Relaxed surfaces of InTlAs2Cs2 (Ibam)

Miller indices refer to the conventional cell with roughly a = 7.4 Å, b = 16.0 Å, c = 7.0 Å. A slab's termination, or an adsorbate's site, needn't be the most stable one. Unless it was free, the lattice is the bulk crystal's, which may come from another functional.

A (010) slab (8 As, 8 Cs, 4 In and 4 Tl atoms), relaxed in r2SCAN+rVV10:
24
Lattice="6.9882 0 0 0 7.3829 0 0 0 30.1445" pbc="T T F"
Cs 3.494 1.751 8.175
Cs 0 5.632 8.175
As 0 2.25 9.467
As 3.494 5.133 9.467
Tl 1.747 0 10.997
Tl 5.241 0 10.997
In 1.747 3.691 11.012
In 5.241 3.691 11.012
As 3.494 2.257 12.552
As 0 5.126 12.552
Cs 0 1.655 13.827
Cs 3.494 5.728 13.827
Cs 3.494 2.037 16.318
Cs 0 5.346 16.318
As 0 1.434 17.592
As 3.494 5.949 17.592
In 1.747 0 19.133
In 5.241 0 19.133
Tl 1.747 3.691 19.148
Tl 5.241 3.691 19.148
As 3.494 1.441 20.678
As 0 5.941 20.678
Cs 0 1.94 21.969
Cs 3.494 5.442 21.969

A (130) slab (12 As, 12 Cs, 6 In and 6 Tl atoms), relaxed in r2SCAN+rVV10 with the first 20 atoms held:
36
Lattice="6.9882 0 0 3.4941 13.735 0 0 0 32.0687" pbc="T T F"
Cs 6.988 11.933 12.557
Cs 3.494 2.644 12.737
As 3.494 6.19 13.759
Tl 5.241 8.929 13.851
Tl 8.735 8.929 13.851
As 3.494 11.668 13.942
Cs 6.988 1.479 14.964
Cs 6.988 5.925 15.144
As 3.494 0.237 15.633
In 5.241 11.905 16.034
In 8.735 11.905 16.034
As 6.988 9.838 16.436
Cs 3.494 4.151 16.924
Cs 3.494 8.597 17.105
As 3.494 12.143 18.127
Tl 1.747 1.147 18.218
Tl 5.241 1.147 18.218
As 6.988 3.886 18.309
Cs 6.988 7.432 19.331
Cs 6.988 11.878 19.512
Cs 6.988 4.757 8.656
As 3.494 5.474 9.749
Cs 3.494 8.984 10.345
As 6.988 8.058 11.498
In 1.739 5.855 11.714
In 5.249 5.855 11.714
As 6.988 3.885 12.204
As 3.494 6.154 20.1
In 1.748 4.071 20.407
In 5.24 4.071 20.407
As 3.494 1.988 20.788
Cs 6.988 0.779 21.516
As 6.988 4.303 22.513
Tl 1.783 6.842 22.648
Tl 5.206 6.842 22.648
Cs 3.494 3.581 23.96

A (100) slab (12 As, 12 Cs, 6 In and 6 Tl atoms), relaxed in r2SCAN+rVV10:
36
Lattice="6.9882 0 0 0 16.2491 0 0 0 31.1458" pbc="T T F"
Tl 5.241 0 8.413
Cs 0.323 2.702 9.8
Cs 3.171 13.547 9.8
As 3.567 1.367 10.407
As 6.915 14.882 10.407
In 1.747 0 11.899
In 5.241 0 11.976
Tl 1.747 8.125 12.097
As 0.037 1.605 13.334
As 3.457 14.644 13.334
Cs 6.781 5.345 13.591
Cs 3.702 10.905 13.591
Cs 3.497 2.871 13.756
Cs 6.985 13.378 13.756
As 3.359 6.67 14.097
As 0.135 9.579 14.097
In 5.241 8.125 15.453
Tl 1.747 0 15.556
Tl 5.241 0 15.589
In 1.747 8.125 15.693
As 6.853 6.67 17.049
As 3.629 9.579 17.049
Cs 0.003 2.871 17.39
Cs 3.491 13.378 17.39
Cs 3.287 5.345 17.555
Cs 0.208 10.905 17.555
As 3.531 1.605 17.812
As 6.951 14.644 17.812
Tl 5.241 8.125 19.049
In 1.747 0 19.17
In 5.241 0 19.247
As 0.073 1.367 20.739
As 3.421 14.882 20.739
Cs 3.817 2.702 21.346
Cs 6.665 13.547 21.346
Tl 1.747 0 22.733
